Relaxed surfaces of Mg3ZnTe4 (I-42m)

Miller indices refer to the conventional cell with roughly a = 6.4 Å, c = 12.7 Å. A slab's termination, or an adsorbate's site, needn't be the most stable one. Unless it was free, the lattice is the bulk crystal's, which may come from another functional.

A (102) slab (15 Mg, 20 Te and 5 Zn atoms), relaxed in r2SCAN+rVV10:
40
Lattice="6.3556 0 0 0 17.9595 0 0 0 23.4518" pbc="T T F"
Te 1.557 4.516 6.995
Te 1.584 9.092 7.053
Te 1.634 13.372 7.066
Te 1.429 17.936 7.104
Mg 2.828 2.228 7.729
Mg 2.852 6.783 7.73
Mg 2.855 15.708 7.737
Zn 2.803 11.216 7.827
Mg 0.152 4.492 9.375
Mg 0.142 8.993 9.417
Te 4.827 11.234 9.447
Mg 0.135 13.47 9.39
Zn 0.164 17.952 9.401
Te 4.958 2.165 9.466
Te 4.949 15.791 9.49
Te 4.858 6.735 9.582
Te 1.616 0.006 11.656
Mg 3.299 2.241 11.696
Te 1.737 4.559 11.704
Zn 3.289 6.731 11.726
Te 1.737 8.902 11.747
Mg 3.289 15.71 11.726
Mg 3.299 11.22 11.756
Te 1.616 13.455 11.796
Te 4.858 6.726 13.87
Te 4.827 2.227 14.004
Mg 0.142 4.468 14.035
Te 4.958 11.296 13.986
Te 4.949 15.63 13.962
Mg 0.152 8.97 14.076
Zn 0.164 13.468 14.051
Mg 0.135 17.951 14.062
Zn 2.803 2.246 15.625
Mg 2.852 6.678 15.721
Mg 2.828 11.234 15.723
Mg 2.855 15.713 15.715
Te 1.429 13.485 16.347
Te 1.634 0.089 16.386
Te 1.584 4.369 16.399
Te 1.557 8.945 16.457

A (110) slab (9 Mg, 12 Te and 3 Zn atoms), relaxed in r2SCAN+rVV10 with the first 8 atoms held:
24
Lattice="7.7743 0 0 -2.5785 7.3342 0 0 0 25.6388" pbc="T T F"
Mg 0 0 11.654
Te 0.093 2.791 11.654
Zn 2.598 3.667 11.654
Te 2.594 6.321 11.654
Te 3.852 2.778 13.817
Mg 3.887 0 13.901
Mg -1.289 3.667 13.901
Te -1.324 6.445 13.985
Te -0.088 2.706 6.973
Te 2.614 6.519 6.973
Zn 7.406 0.261 7.734
Mg 2.278 3.894 7.672
Mg -1.238 3.628 9.317
Mg 1.363 7.299 9.317
Te -1.289 6.421 9.355
Te 3.905 2.741 9.544
Te 0.017 2.635 16.13
Te 2.715 6.444 16.13
Mg 2.626 3.647 16.212
Zn -2.519 7.292 16.234
Mg 3.551 0.269 17.896
Mg 6.119 3.895 17.896
Te -1.449 6.534 18.5
Te 3.732 2.863 18.624

A (103) slab (18 Mg, 24 Te and 6 Zn atoms), relaxed in r2SCAN+rVV10 with the first 18 atoms held:
48
Lattice="11.8838 0 0 3.399 12.2482 0 0 0 24.8826" pbc="T T F"
Mg 10.172 0.475 10.681
Mg 11.871 6.599 10.681
Te 0.871 1.469 11.048
Te 2.571 7.593 11.048
Mg 4.23 5.422 11.561
Mg 5.929 11.546 11.561
Te 5.134 0.163 12.009
Te 6.833 6.287 12.009
Zn 8.472 4.245 12.441
Zn 10.172 10.369 12.441
Te 10.929 5.15 12.874
Te 12.629 11.274 12.874
Mg 12.715 3.067 13.322
Mg 14.414 9.191 13.322
Te 3.371 4.073 13.835
Te 5.071 10.197 13.835
Mg 5.073 1.89 14.202
Mg 6.773 8.014 14.202
Te 7.944 6.818 7.273
Te 9.416 12.065 7.398
Mg 8.296 9.602 7.771
Te 13.877 11.256 8.318
Te 12.058 5.101 8.37
Mg 9.363 4.786 8.531
Mg 11.298 10.638 8.69
Te 4.221 3.858 9.254
Te 5.888 9.963 9.285
Zn 3.352 9.436 9.43
Zn 1.727 3.378 9.478
Mg 5.778 1.589 9.64
Mg 7.346 7.649 9.783
Te 8.412 2.72 10.215
Te 10.066 8.765 10.326
Te 9.461 8.906 14.547
Te 7.721 2.929 14.665
Mg 11.266 6.541 15.113
Mg 9.364 0.591 15.237
Zn 1.826 0.066 15.371
Zn 3.759 6.015 15.482
Te 11.842 1.76 15.628
Te 13.709 7.783 15.606
Mg 9.307 11.161 16.171
Mg 8.046 5.166 16.356
Te 4.014 0.762 16.503
Te 5.896 6.841 16.569
Mg 11.418 8.758 17.061
Te 11.661 11.441 17.465
Te 10.292 6.188 17.617
